Relaxed structures from a DFT study of the reaction CCTBA → CO* + C11H10Co2O5* (dissociative adsorption) on bare α-Al2O3(0001)

They can include metastable forms and reference structures, such as a clean host or a free molecule. Learned potentials proposed many of the starting structures, and made any amorphous part.

A slab (Al56C12Co2H10O90), relaxed in r2SCAN+rVV10 with the first 35 atoms held:
170
Lattice="12.5758 0 0 -6.2879 10.891 0 0 0 27.5" pbc="T T F"
Al 0.001 0 6
Al 8.085 1.556 6
Al 3.594 3.112 6
Al -0.897 4.668 6
Al 7.187 6.224 6
Al 2.696 7.78 6
Al -1.796 9.335 6
O 11.002 0.59 6.137
O 1.299 1.069 6.137
O 3.871 1.453 6.137
O 6.511 2.146 6.137
O 9.383 2.625 6.137
O -0.621 3.009 6.137
O 2.019 3.702 6.137
O 4.892 4.181 6.137
O 7.464 4.565 6.137
O -2.472 5.258 6.137
O 0.401 5.737 6.137
O 2.972 6.121 6.137
O 5.612 6.814 6.137
O -4.091 7.293 6.137
O -1.519 7.677 6.137
O 1.121 8.369 6.137
O 3.994 8.848 6.137
O 6.565 9.233 6.137
O -3.37 9.925 6.137
O -0.498 10.404 6.137
O 2.074 10.789 6.137
Al 5.391 1.038 7.002
Al 0.899 2.594 7.002
Al 8.984 4.149 7.002
Al 4.492 5.705 7.002
Al 0.001 7.261 7.002
Al -4.491 8.817 7.002
Al 3.594 10.373 7.002
Al 2.697 0.519 7.283
Al 10.78 2.074 7.283
Al 6.288 3.629 7.284
Al 1.797 5.187 7.284
Al -2.692 6.742 7.283
Al 5.39 8.3 7.283
Al 0.899 9.854 7.284
O 4.274 0.061 8.282
O 6.789 0.562 8.277
O 9.594 0.937 8.282
O -0.213 1.62 8.279
O 2.299 2.117 8.279
O 5.102 2.492 8.281
O 7.872 3.176 8.28
O 10.387 3.674 8.283
O 0.612 4.044 8.279
O 3.379 4.727 8.284
O 5.895 5.228 8.285
O 8.695 5.603 8.285
O -1.114 6.285 8.281
O 1.405 6.782 8.283
O 4.205 7.154 8.28
O 6.97 7.84 8.285
O -3.092 8.341 8.28
O -0.286 8.71 8.277
O 2.482 9.4 8.278
O 4.997 9.895 8.281
O -4.781 10.27 8.283
Al 12.572 0.004 9.176
Al 8.08 1.555 9.173
Al 3.593 3.106 9.177
Al -0.892 4.67 9.176
Al 7.187 6.223 9.181
Al 2.697 7.785 9.173
Al -1.791 9.333 9.172
Al 5.39 1.036 9.596
Al 0.899 2.594 9.576
Al 8.986 4.148 9.574
Al 4.49 5.703 9.574
Al 0.003 7.261 9.595
Al -4.491 8.82 9.574
Al 3.592 10.375 9.595
O 8.362 0.109 10.467
O 11.185 0.48 10.467
O 1.116 0.984 10.484
O 3.874 1.667 10.468
O 6.689 2.036 10.47
O 9.199 2.54 10.484
O -0.603 3.211 10.485
O 2.185 3.586 10.486
O 4.707 4.094 10.487
O 7.484 4.769 10.488
O -2.303 5.142 10.484
O 0.215 5.634 10.469
O 2.991 6.323 10.487
O 5.777 6.694 10.49
O 8.298 7.209 10.488
O -1.513 7.886 10.47
O 1.303 8.263 10.468
O 3.809 8.749 10.47
O 6.582 9.437 10.484
O -3.205 9.809 10.484
O -0.681 10.299 10.466
Al 2.706 0.521 11.476
Al 10.776 2.065 11.475
Al 6.288 3.615 11.481
Al 1.79 5.194 11.478
Al -2.681 6.748 11.478
Al 5.379 8.307 11.479
Al 0.899 9.856 11.466
Al -1.779 9.338 11.748
Al 12.572 0.001 11.756
Al 8.077 1.541 11.75
Al 3.597 3.106 11.76
Al -0.894 4.672 11.757
Al 7.187 6.223 11.766
Al 2.685 7.795 11.752
O 6.953 0.446 12.627
O 9.601 1.129 12.608
O -0.404 1.521 12.629
O 2.479 2.001 12.631
O 5.114 2.686 12.622
O 7.684 3.067 12.63
O -2.013 3.556 12.621
O 0.621 4.258 12.631
O 3.189 4.634 12.622
O 6.069 5.109 12.624
O 8.711 5.812 12.624
O -1.292 6.195 12.618
O 1.566 6.682 12.613
O 4.204 7.373 12.632
O 6.782 7.749 12.624
O -2.902 8.233 12.629
O -0.268 8.914 12.625
O 2.299 9.317 12.627
O 5.163 9.787 12.616
O -4.766 10.481 12.62
O -2.183 10.863 12.608
Al 0.898 2.593 12.692
Al 8.983 4.146 12.674
Al 4.49 5.708 12.662
Al -4.487 8.818 12.67
Al 5.384 1.041 12.914
Al -0.003 7.254 12.898
Al 3.604 10.377 12.902
O 5.448 0.815 15.029
O 0.09 7.448 15.009
O 3.441 10.381 15.003
C 6.12 0.074 15.601
C 0.432 8.395 15.57
C 2.462 10.159 15.569
Co 0.938 9.839 16.382
H 2.261 6.824 16.771
H 4.069 8.536 17.041
O 10.209 1.337 17.84
C 2.137 6.767 17.853
C 9.19 0.888 18.082
O 5.597 2.283 18.075
H 1.1 6.509 18.076
C 3.972 8.447 18.124
C 1.56 9.146 18.133
C 6.389 1.477 18.218
H 2.777 5.961 18.217
C 0.26 9.461 18.18
Co 7.594 0.17 18.461
H 4.657 7.664 18.452
C 2.544 8.087 18.528
H -0.701 9.109 18.519
H 4.287 9.387 18.581
C 2.466 7.923 20.055
C 7.65 0.212 20.206
H 3.111 7.097 20.362
H 1.447 7.703 20.377
H 2.807 8.824 20.564
O 7.666 0.253 21.348

A slab (Al56C12Co2H10O90), relaxed in r2SCAN+rVV10 with the first 35 atoms held:
170
Lattice="12.5758 0 0 -6.2879 10.891 0 0 0 27.5" pbc="T T F"
Al 0.001 0 6
Al 8.085 1.556 6
Al 3.594 3.112 6
Al -0.897 4.668 6
Al 7.187 6.224 6
Al 2.696 7.78 6
Al -1.796 9.335 6
O 11.002 0.59 6.137
O 1.299 1.069 6.137
O 3.871 1.453 6.137
O 6.511 2.146 6.137
O 9.383 2.625 6.137
O -0.621 3.009 6.137
O 2.019 3.702 6.137
O 4.892 4.181 6.137
O 7.464 4.565 6.137
O -2.472 5.258 6.137
O 0.401 5.737 6.137
O 2.972 6.121 6.137
O 5.612 6.814 6.137
O -4.091 7.293 6.137
O -1.519 7.677 6.137
O 1.121 8.369 6.137
O 3.994 8.848 6.137
O 6.565 9.233 6.137
O -3.37 9.925 6.137
O -0.498 10.404 6.137
O 2.074 10.789 6.137
Al 5.391 1.038 7.002
Al 0.899 2.594 7.002
Al 8.984 4.149 7.002
Al 4.492 5.705 7.002
Al 0.001 7.261 7.002
Al -4.491 8.817 7.002
Al 3.594 10.373 7.002
Al 2.695 0.52 7.283
Al 10.78 2.075 7.284
Al 6.29 3.63 7.283
Al 1.797 5.186 7.284
Al -2.695 6.741 7.283
Al 5.39 8.299 7.283
Al 0.901 9.854 7.284
O 4.276 0.061 8.285
O 6.789 0.561 8.28
O 9.595 0.931 8.277
O -0.212 1.621 8.277
O 2.302 2.116 8.281
O 5.1 2.491 8.283
O 7.867 3.172 8.282
O 10.382 3.673 8.278
O 0.611 4.049 8.283
O 3.38 4.731 8.279
O 5.892 5.229 8.279
O 8.696 5.603 8.281
O -1.11 6.288 8.281
O 1.404 6.786 8.284
O 4.205 7.155 8.279
O 6.972 7.839 8.283
O -3.087 8.34 8.285
O -0.287 8.715 8.285
O 2.479 9.396 8.282
O 4.998 9.894 8.282
O -4.778 10.266 8.28
Al 0.001 0.005 9.172
Al 8.089 1.552 9.173
Al 3.59 3.115 9.176
Al -0.903 4.666 9.173
Al 7.186 6.218 9.176
Al 2.701 7.782 9.177
Al -1.795 9.336 9.181
Al 5.39 1.04 9.574
Al 0.897 2.595 9.595
Al 8.983 4.147 9.596
Al 4.492 5.705 9.576
Al 0.004 7.26 9.574
Al -4.493 8.815 9.574
Al 3.596 10.373 9.596
O 8.368 0.107 10.47
O 11.185 0.484 10.466
O 1.114 0.97 10.469
O 3.887 1.658 10.484
O 6.676 2.029 10.484
O 9.2 2.519 10.467
O -0.62 3.221 10.468
O 2.201 3.592 10.468
O 4.709 4.096 10.485
O 7.467 4.778 10.466
O -2.293 5.147 10.47
O 0.217 5.652 10.487
O 2.99 6.322 10.486
O 5.778 6.698 10.484
O 8.3 7.205 10.483
O -1.497 7.879 10.49
O 1.289 8.253 10.487
O 3.807 8.745 10.468
O 6.583 9.435 10.483
O -3.204 9.806 10.488
O -0.684 10.32 10.488
Al 2.684 0.527 11.478
Al 10.779 2.074 11.466
Al 6.3 3.632 11.475
Al 1.794 5.176 11.478
Al -2.696 6.728 11.479
Al 5.383 8.307 11.476
Al 0.914 9.861 11.481
Al 12.566 0.013 11.748
Al 8.103 1.557 11.751
Al 3.588 3.113 11.757
Al -0.906 4.652 11.752
Al 7.189 6.219 11.756
Al 2.7 7.785 11.76
Al -1.795 9.336 11.766
O 6.978 0.453 12.63
O 9.613 1.131 12.628
O -0.398 1.535 12.625
O 2.468 2.007 12.617
O 5.114 2.702 12.621
O 7.698 3.082 12.608
O -2.031 3.556 12.627
O 0.617 4.239 12.613
O 3.189 4.632 12.631
O 6.073 5.113 12.629
O 8.706 5.802 12.615
O -1.3 6.177 12.632
O 1.581 6.668 12.623
O 4.216 7.369 12.631
O 6.782 7.746 12.62
O -2.914 8.222 12.624
O -0.271 8.924 12.624
O 2.305 9.309 12.622
O 5.16 9.793 12.608
O -4.779 10.485 12.628
O -2.201 10.862 12.624
Al 5.394 1.039 12.672
Al 4.493 5.705 12.689
Al 0 7.257 12.663
Al -4.493 8.82 12.671
Al 0.907 2.593 12.899
Al 8.974 4.157 12.903
Al 3.595 10.365 12.914
O 0.695 2.576 15.004
O 9.05 4.015 15.001
O 3.764 10.536 15.029
C 10.354 0.596 15.606
C -0.295 2.401 15.57
C 9.741 3.278 15.558
Co 10.776 2.124 16.379
H -1.694 5.471 16.73
H 0.581 4.49 16.997
C -1.819 5.496 17.814
O 7.293 3.811 17.902
H -2.882 5.407 18.044
O 2.153 10.128 17.982
C -1.493 3.026 18.118
C 8.142 3.077 18.101
C 0.468 4.517 18.081
C 8.827 0.295 18.156
C 11.389 1.725 18.194
H -1.479 6.473 18.161
Co 9.483 1.939 18.44
H 0.862 5.474 18.428
H 1.07 3.718 18.517
C -1.007 4.394 18.491
H -0.445 1.034 18.563
C -1.123 4.532 20.018
C 9.441 1.921 20.186
H -2.167 4.511 20.334
H -0.693 5.486 20.328
H -0.587 3.73 20.53
O 9.42 1.882 21.328

A slab (Al56C12Co2H10O90), relaxed in r2SCAN+rVV10 with the first 35 atoms held:
170
Lattice="12.5758 0 0 -6.2879 10.891 0 0 0 27.5" pbc="T T F"
Al 0.001 0 6
Al 8.085 1.556 6
Al 3.594 3.112 6
Al -0.897 4.668 6
Al 7.187 6.224 6
Al 2.696 7.78 6
Al -1.796 9.335 6
O 11.002 0.59 6.137
O 1.299 1.069 6.137
O 3.871 1.453 6.137
O 6.511 2.146 6.137
O 9.383 2.625 6.137
O -0.621 3.009 6.137
O 2.019 3.702 6.137
O 4.892 4.181 6.137
O 7.464 4.565 6.137
O -2.472 5.258 6.137
O 0.401 5.737 6.137
O 2.972 6.121 6.137
O 5.612 6.814 6.137
O -4.091 7.293 6.137
O -1.519 7.677 6.137
O 1.121 8.369 6.137
O 3.994 8.848 6.137
O 6.565 9.233 6.137
O -3.37 9.925 6.137
O -0.498 10.404 6.137
O 2.074 10.789 6.137
Al 5.391 1.038 7.002
Al 0.899 2.594 7.002
Al 8.984 4.149 7.002
Al 4.492 5.705 7.002
Al 0.001 7.261 7.002
Al -4.491 8.817 7.002
Al 3.594 10.373 7.002
Al 2.697 0.518 7.284
Al 10.781 2.077 7.283
Al 6.288 3.633 7.285
Al 1.798 5.186 7.284
Al -2.695 6.744 7.285
Al 5.393 8.294 7.283
Al 0.896 9.854 7.283
O 4.285 0.064 8.278
O 6.804 0.559 8.292
O 9.59 0.934 8.285
O -0.222 1.609 8.291
O 2.301 2.116 8.283
O 5.107 2.486 8.279
O 7.869 3.175 8.281
O 10.385 3.672 8.282
O 0.608 4.042 8.281
O 3.377 4.732 8.28
O 5.894 5.231 8.28
O 8.695 5.599 8.279
O -1.115 6.283 8.284
O 1.396 6.782 8.276
O 4.201 7.168 8.287
O 6.973 7.845 8.274
O -3.086 8.339 8.28
O -0.288 8.714 8.281
O 2.481 9.394 8.284
O 4.992 9.901 8.279
O -4.774 10.27 8.277
Al 8.086 1.57 9.19
Al 3.599 3.115 9.174
Al -0.899 4.666 9.18
Al 7.187 6.233 9.174
Al 2.68 7.768 9.181
Al -1.798 9.338 9.177
Al -6.274 10.876 9.181
Al 3.593 10.37 9.528
Al 5.394 1.034 9.582
Al 0.898 2.59 9.582
Al 8.98 4.158 9.579
Al 4.497 5.71 9.603
Al -0.007 7.259 9.583
Al -4.485 8.814 9.604
O 8.412 0.084 10.514
O 11.129 0.45 10.519
O 1.107 0.971 10.477
O 3.888 1.654 10.484
O 6.689 2.024 10.487
O 9.193 2.544 10.481
O -0.612 3.215 10.48
O 2.189 3.586 10.478
O 4.707 4.075 10.46
O 7.477 4.769 10.483
O -2.305 5.144 10.488
O 0.214 5.643 10.481
O 2.976 6.345 10.463
O 5.799 6.715 10.463
O 8.303 7.187 10.465
O -1.509 7.883 10.483
O 1.286 8.249 10.474
O 3.813 8.8 10.516
O 6.573 9.446 10.46
O -3.182 9.819 10.463
O -0.676 10.313 10.486
Al 2.696 0.505 11.477
Al 10.778 2.087 11.495
Al 6.278 3.649 11.479
Al 1.81 5.188 11.474
Al -2.71 6.756 11.482
Al 5.418 8.285 11.496
Al 0.889 9.838 11.497
Al 8.081 1.569 11.787
Al 3.598 3.122 11.753
Al -0.895 4.676 11.761
Al 7.178 6.237 11.753
Al 2.703 7.762 11.77
Al -1.812 9.331 11.76
Al -6.265 10.87 11.771
Al 3.6 10.373 12.316
O 6.96 0.448 12.627
O 9.611 1.142 12.61
O -0.388 1.525 12.602
O 2.481 2.002 12.618
O 5.112 2.705 12.628
O 7.677 3.094 12.635
O -2.014 3.569 12.632
O 0.626 4.256 12.624
O 3.203 4.645 12.608
O 6.051 5.129 12.606
O 8.696 5.82 12.635
O -1.304 6.196 12.629
O 1.575 6.663 12.627
O 4.226 7.339 12.613
O 6.807 7.756 12.63
O -2.932 8.233 12.62
O -0.288 8.917 12.633
O 2.3 9.302 12.598
O 5.173 9.774 12.62
O -4.752 10.456 12.619
O -2.199 10.855 12.631
Al 5.384 1.041 12.713
Al 0.906 2.596 12.728
Al 8.982 4.159 12.709
Al 0 7.259 12.743
Al 4.489 5.694 12.968
Al -4.482 8.818 12.988
O 4.566 5.795 14.986
O -4.637 8.791 15.013
O 12.239 0.478 15.274
O 1.979 8.068 15.264
C 5.1 6.521 15.716
C 7.141 8.363 15.739
C 2.899 8.607 15.659
C 5.223 10.586 15.654
Co 4.229 9.397 16.598
Co 5.929 7.636 16.759
H 2.427 6.396 17.345
C 3.23 10.603 17.36
C 6.939 6.587 17.756
O 8.883 0.51 17.873
H 3.774 5.397 17.913
C 4.467 8.117 18.042
C 5.434 9.042 18.052
C 2.994 6.093 18.226
O 7.619 5.904 18.367
H 1.816 8.519 18.641
H 6.049 9.635 18.71
H 2.316 5.56 18.896
C 3.596 7.298 18.948
C 2.464 8.204 19.46
H 5.242 6.161 19.816
H 2.861 9.094 19.951
C 4.437 6.821 20.14
H 1.859 7.654 20.183
H 4.875 7.666 20.675
H 3.806 6.263 20.835

A slab (Al56C12Co2H10O90), relaxed in r2SCAN+rVV10 with the first 35 atoms held:
170
Lattice="12.5758 0 0 -6.2879 10.891 0 0 0 27.5" pbc="T T F"
Al 0.001 0 6
Al 8.085 1.556 6
Al 3.594 3.112 6
Al -0.897 4.668 6
Al 7.187 6.224 6
Al 2.696 7.78 6
Al -1.796 9.335 6
O 11.002 0.59 6.137
O 1.299 1.069 6.137
O 3.871 1.453 6.137
O 6.511 2.146 6.137
O 9.383 2.625 6.137
O -0.621 3.009 6.137
O 2.019 3.702 6.137
O 4.892 4.181 6.137
O 7.464 4.565 6.137
O -2.472 5.258 6.137
O 0.401 5.737 6.137
O 2.972 6.121 6.137
O 5.612 6.814 6.137
O -4.091 7.293 6.137
O -1.519 7.677 6.137
O 1.121 8.369 6.137
O 3.994 8.848 6.137
O 6.565 9.233 6.137
O -3.37 9.925 6.137
O -0.498 10.404 6.137
O 2.074 10.788 6.137
Al 5.39 1.038 7.002
Al 0.899 2.594 7.002
Al 8.984 4.149 7.002
Al 4.492 5.705 7.002
Al 0.001 7.261 7.002
Al -4.49 8.817 7.002
Al 3.594 10.373 7.002
Al 2.695 0.519 7.284
Al 10.782 2.075 7.284
Al 6.289 3.631 7.283
Al 1.797 5.185 7.284
Al -2.695 6.743 7.284
Al 5.392 8.298 7.284
Al 0.898 9.855 7.283
O 4.28 0.064 8.278
O 6.794 0.56 8.283
O 9.591 0.935 8.285
O -0.218 1.616 8.282
O 2.299 2.117 8.278
O 5.104 2.492 8.281
O 7.87 3.174 8.282
O 10.382 3.672 8.28
O 0.61 4.048 8.281
O 3.381 4.734 8.277
O 5.896 5.231 8.282
O 8.696 5.598 8.279
O -1.113 6.283 8.285
O 1.403 6.785 8.285
O 4.204 7.161 8.286
O 6.971 7.841 8.28
O -3.086 8.337 8.282
O -0.287 8.711 8.282
O 2.479 9.396 8.287
O 4.992 9.898 8.281
O -4.776 10.266 8.276
Al 8.082 1.56 9.179
Al 3.59 3.114 9.169
Al -0.899 4.661 9.179
Al 7.192 6.227 9.176
Al 2.694 7.779 9.182
Al -1.797 9.34 9.172
Al -6.281 10.887 9.173
Al 5.389 1.039 9.586
Al 0.898 2.591 9.6
Al 8.984 4.15 9.576
Al 4.495 5.708 9.577
Al -0.002 7.258 9.575
Al -4.489 8.816 9.599
Al 3.595 10.376 9.573
O 8.38 0.101 10.49
O 11.165 0.473 10.49
O 1.115 0.961 10.462
O 3.878 1.661 10.47
O 6.689 2.032 10.475
O 9.199 2.54 10.488
O -0.619 3.223 10.466
O 2.202 3.595 10.464
O 4.708 4.096 10.476
O 7.481 4.766 10.486
O -2.308 5.14 10.488
O 0.216 5.649 10.489
O 2.991 6.328 10.486
O 5.784 6.7 10.482
O 8.301 7.187 10.465
O -1.502 7.878 10.487
O 1.286 8.25 10.488
O 3.807 8.768 10.494
O 6.57 9.444 10.466
O -3.185 9.818 10.465
O -0.681 10.31 10.477
Al 2.688 0.517 11.465
Al 10.797 2.077 11.482
Al 6.285 3.63 11.471
Al 1.795 5.17 11.481
Al -2.703 6.748 11.48
Al 5.41 8.305 11.48
Al 0.889 9.857 11.479
Al 3.58 3.105 11.742
Al -1.811 9.34 11.749
Al 0.021 0.003 11.753
Al 8.084 1.558 11.762
Al -0.89 4.656 11.762
Al 7.191 6.235 11.757
Al 2.698 7.777 11.767
O 6.958 0.451 12.627
O 9.607 1.145 12.626
O -0.377 1.531 12.61
O 2.466 2.001 12.613
O 5.108 2.7 12.6
O 7.678 3.077 12.633
O -2.012 3.555 12.633
O 0.627 4.234 12.62
O 3.193 4.626 12.628
O 6.072 5.118 12.621
O 8.704 5.814 12.631
O -1.303 6.185 12.623
O 1.578 6.664 12.625
O 4.222 7.368 12.626
O 6.799 7.756 12.614
O -2.928 8.236 12.617
O -0.287 8.924 12.626
O 2.289 9.304 12.626
O 5.186 9.788 12.632
Al 3.601 10.371 12.649
O -4.757 10.465 12.625
O -2.199 10.862 12.627
Al 8.984 4.15 12.684
Al 4.492 5.704 12.702
Al -0.002 7.258 12.668
Al 5.384 1.047 12.805
Al -4.492 8.811 12.944
Al 0.905 2.593 12.953
H 4.261 1.396 14.761
H 6.087 1.275 14.877
O 1.014 2.372 14.991
O -4.486 8.928 14.995
H -1.928 9.75 14.994
H -0.216 9.709 15.331
C 5.139 1.415 15.419
C 1.362 1.528 15.702
C -4.439 9.815 15.735
H 5.197 2.419 15.841
C -1.196 9.835 15.797
C 5.027 0.322 16.477
H -1.35 9.031 16.52
O 3.237 4.235 16.704
Co 1.807 0.265 16.819
H 7.133 0.312 16.936
C 3.749 0.44 17.249
C 3.101 3.294 17.331
C 6.192 0.453 17.472
C -5.965 10.761 17.751
H 6.209 1.441 17.933
Co 2.901 1.824 18.347
O 5.683 10.481 18.348
H -0.162 10.589 18.257
C -3.217 10.781 18.262
H -3.171 9.998 19.002
C 1.472 2.143 19.373
C 4.133 2.115 19.551
O 0.551 2.325 20.02
O 4.919 2.294 20.36

A slab (Al56C12Co2H10O90), relaxed in r2SCAN+rVV10 with the first 35 atoms held:
170
Lattice="12.5758 0 0 -6.2879 10.891 0 0 0 27.5" pbc="T T F"
Al 0.001 0 6
Al 8.085 1.556 6
Al 3.594 3.112 6
Al -0.897 4.668 6
Al 7.187 6.224 6
Al 2.696 7.78 6
Al -1.796 9.335 6
O 11.002 0.59 6.137
O 1.299 1.069 6.137
O 3.871 1.453 6.137
O 6.511 2.146 6.137
O 9.383 2.625 6.137
O -0.621 3.009 6.137
O 2.019 3.702 6.137
O 4.892 4.181 6.137
O 7.464 4.565 6.137
O -2.472 5.258 6.137
O 0.401 5.737 6.137
O 2.972 6.121 6.137
O 5.612 6.814 6.137
O -4.091 7.293 6.137
O -1.519 7.677 6.137
O 1.121 8.369 6.137
O 3.994 8.848 6.137
O 6.565 9.233 6.137
O -3.37 9.925 6.137
O -0.498 10.404 6.137
O 2.074 10.789 6.137
Al 5.391 1.038 7.002
Al 0.899 2.594 7.002
Al 8.984 4.149 7.002
Al 4.492 5.705 7.002
Al 0.001 7.261 7.002
Al -4.491 8.817 7.002
Al 3.594 10.373 7.002
Al 2.695 0.521 7.283
Al 10.78 2.075 7.286
Al 6.29 3.63 7.285
Al 1.796 5.185 7.282
Al -2.694 6.741 7.282
Al 5.391 8.299 7.281
Al 0.9 9.854 7.284
O 4.278 0.063 8.284
O 6.792 0.561 8.288
O 9.593 0.932 8.286
O -0.217 1.62 8.277
O 2.304 2.115 8.28
O 5.103 2.491 8.288
O 7.872 3.168 8.295
O 10.378 3.669 8.283
O 0.611 4.048 8.28
O 3.382 4.731 8.277
O 5.892 5.227 8.275
O 8.697 5.6 8.277
O -1.111 6.288 8.278
O 1.404 6.787 8.279
O 4.205 7.155 8.275
O 6.97 7.839 8.277
O -3.089 8.341 8.279
O -0.288 8.717 8.283
O 2.477 9.402 8.282
O 4.996 9.899 8.282
O -4.778 10.265 8.274
Al 0.004 0.007 9.165
Al 8.091 1.549 9.184
Al 3.588 3.117 9.178
Al -0.901 4.668 9.172
Al 7.189 6.216 9.161
Al 2.701 7.782 9.166
Al -1.8 9.336 9.176
Al 5.39 1.042 9.574
Al 0.897 2.597 9.603
Al 8.987 4.141 9.607
Al 4.489 5.703 9.574
Al 0.004 7.26 9.577
Al -4.495 8.82 9.573
Al 3.597 10.372 9.603
O 8.383 0.115 10.504
O 11.162 0.49 10.488
O 1.108 0.961 10.45
O 3.89 1.656 10.492
O 6.682 2.027 10.498
O 9.21 2.503 10.51
O -0.626 3.228 10.46
O 2.208 3.594 10.457
O 4.711 4.1 10.49
O 7.463 4.773 10.46
O -2.289 5.149 10.464
O 0.215 5.652 10.48
O 2.983 6.319 10.476
O 5.781 6.696 10.474
O 8.298 7.204 10.464
O -1.505 7.886 10.476
O 1.295 8.258 10.471
O 3.81 8.738 10.454
O 6.57 9.438 10.47
O -3.203 9.808 10.479
O -0.681 10.324 10.49
Al -2.688 6.736 11.446
Al 2.669 0.532 11.476
Al 10.808 2.095 11.476
Al 6.301 3.635 11.48
Al 1.786 5.168 11.476
Al 5.384 8.305 11.453
Al 0.912 9.852 11.467
Al 12.562 0.02 11.735
Al 7.184 6.224 11.727
Al 2.698 7.772 11.735
Al 8.103 1.555 11.776
Al 3.571 3.112 11.764
Al -0.9 4.655 11.755
Al -1.802 9.334 11.76
O 6.958 0.45 12.633
Al 5.369 1.041 12.648
O -0.397 1.539 12.595
O 2.44 2.012 12.61
O 5.111 2.708 12.621
O 7.712 3.089 12.626
O -2.031 3.558 12.638
O 0.62 4.229 12.596
O 3.186 4.635 12.63
O 6.088 5.12 12.637
O 8.713 5.796 12.555
O -1.304 6.183 12.63
O 1.578 6.671 12.618
O 4.219 7.358 12.601
O 6.786 7.744 12.612
O -2.92 8.216 12.619
O -0.271 8.917 12.61
O 2.318 9.302 12.595
O 5.162 9.786 12.601
O -4.786 10.48 12.61
O -2.216 10.855 12.621
Al 4.497 5.694 12.694
Al 0 7.254 12.734
Al -4.494 8.821 12.716
O 9.578 1.12 12.806
Al 0.889 2.597 13.015
Al 8.991 4.162 12.974
Al 3.61 10.327 13.001
H 4.42 8.462 14.547
H 6.443 10.111 14.598
O 0.597 2.578 14.938
C 8.61 5.124 14.852
C 1.76 10.454 14.947
Co 9.201 0.877 15.006
C 7.871 2.061 15.238
O 0.99 9.665 15.251
C -0.375 2.297 15.53
O 6.964 2.643 15.616
O 8.284 5.923 15.572
C 4.449 8.406 15.634
C 6.538 9.803 15.637
H 7.101 8.864 15.685
H 5.009 7.497 15.874
H 3.435 8.292 16.023
C 4.292 10.835 16.094
H -5.466 10.564 16.173
C 5.162 9.608 16.268
Co 10.911 1.859 16.581
C 9.562 0.476 16.805
C 9.926 3.234 17.124
H 8.923 0.256 17.648
O 9.311 4.079 17.589
C 5.321 9.319 17.769
H 5.919 8.413 17.894
C -0.744 1.721 18.073
H 4.353 9.156 18.247
H 5.836 10.126 18.287
O -0.134 1.725 19.039
